Relaxed structures: Fm-3m CaF2(111) on R-3m Sr2NBr(0001)

2 cells of CaF2(111) on 2 of Sr2NBr(0001), with [10-1] along [11-20]; the film is strained by +2.2% and +2.2% in the plane and −2.2% along its normal. The learned potential PET-MAD placed the film on the substrate, for up to three pairs of terminations. DFT then relaxed up to 6 Å on each side of the interface, with the rest of the substrate held and the rest of the film rigid, and the same atoms of each slab alone.

The interface (6 Br, 12 Ca, 24 F, 6 N and 12 Sr atoms), relaxed in r2SCAN+rVV10:
60
Lattice="-1.9615 3.3975 0 -5.8846 -3.3975 0 0 0 53.76" pbc="T T F"
Br -2.01 1.106 7.083
Sr -2.019 3.363 9.175
Sr -3.877 0.023 9.261
N -5.87 -1.125 10.545
N -1.979 -1.141 10.594
Sr -5.9 1.121 11.873
Sr -1.946 1.141 11.893
Br -3.923 0 14.193
Br 0 0 14.193
Sr -5.885 -1.132 16.502
Sr -1.962 -1.132 16.502
N -3.923 -2.265 17.834
N -1.962 1.133 17.834
Sr -3.923 0 19.167
Sr 0 0 19.167
Br -5.885 -1.132 21.476
Br -1.962 -1.132 21.476
Sr -3.973 -2.29 23.767
Sr -1.946 1.145 23.818
N -5.884 -3.393 25.117
N -3.949 -0.011 25.103
Sr -2.081 -1.197 26.381
Sr -5.826 -1.093 26.534
F -3.772 -2.165 28.005
Br -0.437 -0.228 28.815
F -4.069 -0.065 29.985
Ca -3.999 -2.289 30.306
Ca -2.254 0.986 30.721
F -6.195 -1.287 31.185
F -2.064 -1.17 31.376
F -4.108 -2.348 32.733
F -2.184 1.027 32.965
Ca -6.072 -1.217 33.546
Ca -2.188 -1.24 33.651
F -4.159 -0.112 34.349
F -0.172 -0.076 34.328
F -6.09 -1.227 35.917
F -2.167 -1.227 35.917
Ca -4.13 -0.096 36.661
Ca -0.206 -0.096 36.661
F -4.129 -2.361 37.404
F -2.167 1.036 37.404
F -4.129 -0.094 38.983
F -0.206 -0.094 38.983
Ca -4.13 -2.361 39.727
Ca -2.168 1.037 39.727
F -6.091 -1.229 40.47
F -2.167 -1.229 40.47
F -4.128 -2.361 42.05
F -2.166 1.036 42.05
Ca -6.093 -1.229 42.798
Ca -2.17 -1.229 42.798
F -4.127 -0.097 43.547
F -0.203 -0.097 43.547
F -6.085 -1.228 45.095
F -2.162 -1.228 45.095
Ca -4.125 -0.099 45.853
Ca -0.202 -0.099 45.853
F -4.122 -2.361 46.62
F -2.161 1.036 46.62

The slab of R-3m Sr2NBr(0001) alone (6 Br, 6 N and 12 Sr atoms), relaxed in r2SCAN+rVV10:
24
Lattice="-1.9615 3.3975 0 -5.8846 -3.3975 0 0 0 34.56" pbc="T T F"
Br -2.01 1.106 6.531
Sr -2.019 3.363 8.622
Sr -3.877 0.023 8.708
N -5.87 -1.125 9.992
N -1.979 -1.141 10.041
Sr -5.9 1.121 11.32
Sr -1.946 1.141 11.34
Br -3.923 0 13.64
Br 0 0 13.64
Sr -5.885 -1.132 15.949
Sr -1.962 -1.132 15.949
N -3.923 -2.265 17.282
N -1.962 1.133 17.282
Sr -3.923 0 18.614
Sr 0 0 18.614
Br -5.885 -1.132 20.923
Br -1.962 -1.132 20.923
Sr -5.871 1.139 23.242
Sr -1.979 1.122 23.218
N -5.877 -3.393 24.529
N -3.941 -0.011 24.575
Sr -5.933 -1.164 25.849
Sr -1.907 -1.101 25.934
Br -1.919 1.157 28.025

The strained slab of Fm-3m CaF2(111) alone (12 Ca and 24 F atoms), relaxed in r2SCAN+rVV10:
36
Lattice="-1.9615 3.3975 0 -5.8846 -3.3975 0 0 0 30.24" pbc="T T F"
F -4.152 -0.099 6.695
F -0.23 -0.098 6.694
Ca -4.155 -2.365 7.462
Ca -2.192 1.031 7.461
F -6.116 -1.234 8.219
F -2.191 -1.233 8.219
F -4.155 -2.365 9.766
F -2.194 1.032 9.767
Ca -6.12 -1.234 10.517
Ca -2.196 -1.234 10.516
F -4.157 -0.102 11.264
F -0.232 -0.101 11.264
F -6.119 -1.233 12.844
F -2.196 -1.233 12.844
Ca -4.158 -0.102 13.588
Ca -0.235 -0.102 13.588
F -4.158 -2.368 14.331
F -2.196 1.03 14.331
F -4.158 -0.101 15.909
F -0.234 -0.101 15.909
Ca -4.158 -2.367 16.653
Ca -2.197 1.031 16.653
F -6.119 -1.235 17.396
F -2.196 -1.235 17.396
F -4.156 -2.367 18.976
F -2.195 1.03 18.976
Ca -6.121 -1.236 19.724
Ca -2.198 -1.236 19.724
F -4.155 -0.104 20.473
F -0.232 -0.103 20.473
F -6.113 -1.235 22.021
F -2.19 -1.235 22.021
Ca -4.154 -0.105 22.779
Ca -0.231 -0.105 22.779
F -4.151 -2.368 23.547
F -2.189 1.03 23.547
